Relaxed structures from a DFT study of the reaction SiH2* → Si* + H2(g) (elimination from an adsorbed fragment; the group's H leaves with one of its own H atoms) bridging neighbouring atoms of two dimers in one row (Ge and Ge) on otherwise clean Si(001)-2×1, with its top layer of Ge

They can include metastable forms and reference structures, such as a clean host or a free molecule. Learned potentials proposed many of the starting structures, and made any amorphous part.

A slab (Ge16H34Si97), relaxed in r2SCAN+rVV10 with the first 64 atoms held:
147
Lattice="15.3748 0 0 0 15.3748 0 0 0 27.5" pbc="T T F"
H 1.922 0.789 6
H 5.766 0.789 6
H 9.609 0.789 6
H 13.453 0.789 6
H 1.922 3.055 6
H 5.766 3.055 6
H 9.609 3.055 6
H 13.453 3.055 6
H 1.922 4.633 6
H 5.766 4.633 6
H 9.609 4.633 6
H 13.453 4.633 6
H 1.922 6.899 6
H 5.766 6.899 6
H 9.609 6.899 6
H 13.453 6.899 6
H 1.922 8.476 6
H 5.766 8.476 6
H 9.609 8.476 6
H 13.453 8.476 6
H 1.922 10.742 6
H 5.766 10.742 6
H 9.609 10.742 6
H 13.453 10.742 6
H 1.922 12.32 6
H 5.766 12.32 6
H 9.609 12.32 6
H 13.453 12.32 6
H 1.922 14.586 6
H 5.766 14.586 6
H 9.609 14.586 6
H 13.453 14.586 6
Si 1.922 1.922 6.968
Si 5.766 1.922 6.968
Si 9.609 1.922 6.968
Si 13.453 1.922 6.968
Si 1.922 5.766 6.968
Si 5.766 5.766 6.968
Si 9.609 5.766 6.968
Si 13.453 5.766 6.968
Si 1.922 9.609 6.968
Si 5.766 9.609 6.968
Si 9.609 9.609 6.968
Si 13.453 9.609 6.968
Si 1.922 13.453 6.968
Si 5.766 13.453 6.968
Si 9.609 13.453 6.968
Si 13.453 13.453 6.968
Si 0 1.922 8.327
Si 3.844 1.922 8.327
Si 7.687 1.922 8.327
Si 11.531 1.922 8.327
Si 0 5.766 8.327
Si 3.844 5.766 8.327
Si 7.687 5.766 8.327
Si 11.531 5.766 8.327
Si 0 9.609 8.327
Si 3.844 9.609 8.327
Si 7.687 9.609 8.327
Si 11.531 9.609 8.327
Si 0 13.453 8.327
Si 3.844 13.453 8.327
Si 7.687 13.453 8.327
Si 11.531 13.453 8.327
Si 15.326 0.001 9.68
Si 3.893 3.847 9.691
Si 7.673 3.843 9.693
Si 11.557 3.85 9.706
Si 15.344 3.845 9.693
Si 3.856 7.68 9.677
Si 7.651 7.69 9.685
Si 11.572 7.675 9.668
Si 15.336 7.683 9.679
Si 3.886 11.538 9.674
Si 7.667 11.533 9.671
Si 11.593 11.544 9.666
Si 15.363 11.531 9.683
Si 3.865 15.373 9.691
Si 7.637 15.371 9.692
Si 11.531 15.369 9.693
Si 9.625 7.652 10.938
Si 9.641 11.559 10.918
Si 1.899 0.005 10.963
Si 1.936 3.847 10.964
Si 9.606 3.869 11.015
Si 1.905 7.686 10.966
Si 1.945 11.533 10.964
Si 9.576 15.363 10.997
Si 13.427 0.01 11.11
Si 5.793 3.851 11.133
Si 13.456 3.855 11.141
Si 5.741 7.668 11.1
Si 13.449 7.663 11.111
Si 5.776 11.547 11.1
Si 13.474 11.524 11.111
Si 5.749 15.372 11.141
Si 9.71 9.622 12.173
Si 1.915 1.925 12.3
Si 9.594 1.918 12.325
Si 1.907 5.766 12.306
Si 1.945 9.611 12.301
Si 9.517 13.417 12.333
Si 1.912 13.457 12.296
Si 9.604 5.797 12.369
Si 5.745 9.603 12.442
Si 5.763 1.928 12.53
Si 13.443 1.918 12.524
Si 5.767 5.776 12.541
Si 13.486 9.595 12.488
Si 5.762 13.444 12.543
Si 13.476 13.454 12.488
Si 13.399 5.768 12.555
Si 7.835 9.594 13.485
Si 11.507 9.369 13.749
Si 11.463 13.443 13.741
Si 0.068 1.796 13.795
Si 7.755 1.82 13.82
Si 3.761 2.056 13.797
Si 11.451 2.051 13.819
Si 3.759 5.635 13.792
Si 0.05 5.899 13.791
Si 0.09 9.467 13.784
Si 3.795 9.734 13.793
Si 3.755 13.323 13.791
Si 0.073 13.583 13.799
Si 11.398 5.798 13.856
Si 7.733 5.911 13.891
Si 7.726 13.502 13.892
Ge 2.901 0.002 14.604
Ge 10.488 0.044 14.643
Ge 0.919 3.853 14.606
Ge 2.914 7.688 14.605
Ge 10.648 11.391 14.584
Ge 0.931 11.523 14.596
Ge 8.67 3.857 14.665
Ge 8.201 11.388 15.03
Ge 8.502 7.907 15.059
Ge 0.519 0.005 15.41
Ge 3.303 3.847 15.41
Ge 11.046 3.889 15.374
Ge 0.528 7.685 15.408
Ge 11.04 7.666 15.405
Ge 3.315 11.529 15.402
Ge 8.127 15.371 15.435
H 6.045 9.595 16.449
Si 7.534 9.577 16.553
H 7.899 9.663 17.996

A slab (Ge16H32Si97), relaxed in r2SCAN+rVV10 with the first 64 atoms held:
145
Lattice="15.3748 0 0 0 15.3748 0 0 0 27.5" pbc="T T F"
H 1.922 0.789 6
H 5.766 0.789 6
H 9.609 0.789 6
H 13.453 0.789 6
H 1.922 3.055 6
H 5.766 3.055 6
H 9.609 3.055 6
H 13.453 3.055 6
H 1.922 4.633 6
H 5.766 4.633 6
H 9.609 4.633 6
H 13.453 4.633 6
H 1.922 6.899 6
H 5.766 6.899 6
H 9.609 6.899 6
H 13.453 6.899 6
H 1.922 8.476 6
H 5.766 8.476 6
H 9.609 8.476 6
H 13.453 8.476 6
H 1.922 10.742 6
H 5.766 10.742 6
H 9.609 10.742 6
H 13.453 10.742 6
H 1.922 12.32 6
H 5.766 12.32 6
H 9.609 12.32 6
H 13.453 12.32 6
H 1.922 14.586 6
H 5.766 14.586 6
H 9.609 14.586 6
H 13.453 14.586 6
Si 1.922 1.922 6.968
Si 5.766 1.922 6.968
Si 9.609 1.922 6.968
Si 13.453 1.922 6.968
Si 1.922 5.766 6.968
Si 5.766 5.766 6.968
Si 9.609 5.766 6.968
Si 13.453 5.766 6.968
Si 1.922 9.609 6.968
Si 5.766 9.609 6.968
Si 9.609 9.609 6.968
Si 13.453 9.609 6.968
Si 1.922 13.453 6.968
Si 5.766 13.453 6.968
Si 9.609 13.453 6.968
Si 13.453 13.453 6.968
Si 0 1.922 8.327
Si 3.844 1.922 8.327
Si 7.687 1.922 8.327
Si 11.531 1.922 8.327
Si 0 5.766 8.327
Si 3.844 5.766 8.327
Si 7.687 5.766 8.327
Si 11.531 5.766 8.327
Si 0 9.609 8.327
Si 3.844 9.609 8.327
Si 7.687 9.609 8.327
Si 11.531 9.609 8.327
Si 0 13.453 8.327
Si 3.844 13.453 8.327
Si 7.687 13.453 8.327
Si 11.531 13.453 8.327
Si 11.536 -0.001 9.693
Si 15.327 0.001 9.684
Si 3.895 3.844 9.688
Si 7.672 3.847 9.688
Si 11.571 3.849 9.695
Si 15.359 3.843 9.682
Si 3.837 7.677 9.665
Si 7.645 7.687 9.68
Si 11.546 7.685 9.681
Si 15.325 7.685 9.68
Si 3.886 11.54 9.671
Si 7.683 11.53 9.684
Si 11.586 11.532 9.684
Si 15.368 11.535 9.678
Si 3.87 15.37 9.696
Si 7.643 15.373 9.694
Si 1.942 3.843 10.963
Si 9.618 3.858 10.99
Si 1.895 7.688 10.965
Si 9.594 7.709 10.97
Si 1.948 11.536 10.961
Si 9.642 11.55 10.974
Si 1.903 15.373 10.965
Si 9.581 15.361 10.995
Si 13.43 0.006 11.116
Si 5.793 3.834 11.129
Si 13.476 3.842 11.118
Si 5.722 7.656 11.067
Si 13.432 7.689 11.111
Si 13.49 11.546 11.107
Si 5.778 11.553 11.086
Si 5.758 15.349 11.144
Si 1.92 1.921 12.298
Si 9.604 1.927 12.316
Si 1.913 5.764 12.299
Si 9.581 5.804 12.328
Si 1.939 9.614 12.293
Si 9.67 9.626 12.308
Si 9.581 13.44 12.347
Si 1.928 13.453 12.308
Si 5.707 9.592 12.387
Si 5.766 1.909 12.525
Si 13.447 1.925 12.52
Si 5.74 5.769 12.515
Si 13.459 5.767 12.508
Si 13.495 9.62 12.486
Si 13.454 13.464 12.51
Si 5.802 13.423 12.561
Si 7.707 9.551 13.577
Si 0.072 1.796 13.79
Si 7.755 1.758 13.813
Si 3.764 2.036 13.791
Si 11.452 2.053 13.804
Si 3.755 5.623 13.795
Si 11.46 5.645 13.784
Si 0.071 5.901 13.799
Si 7.717 5.866 13.83
Si 0.097 9.494 13.779
Si 3.797 9.729 13.778
Si 11.532 9.809 13.782
Si 3.782 13.304 13.798
Si 11.464 13.33 13.788
Si 0.072 13.586 13.793
Si 7.796 13.437 13.884
Ge 0.93 3.846 14.605
Ge 8.618 3.807 14.643
Ge 2.923 7.688 14.595
Ge 10.758 7.746 14.592
Ge 0.949 11.542 14.604
Ge 2.912 15.354 14.603
Ge 10.587 15.369 14.611
Ge 8.552 11.436 15.076
Ge 8.337 7.776 15.218
Ge 0.529 0.003 15.403
Ge 3.314 3.83 15.409
Ge 11.009 3.858 15.412
Ge 0.537 7.704 15.4
Ge 3.345 11.507 15.407
Ge 11.08 11.548 15.418
Ge 8.216 15.327 15.413
Si 7.019 9.77 15.858
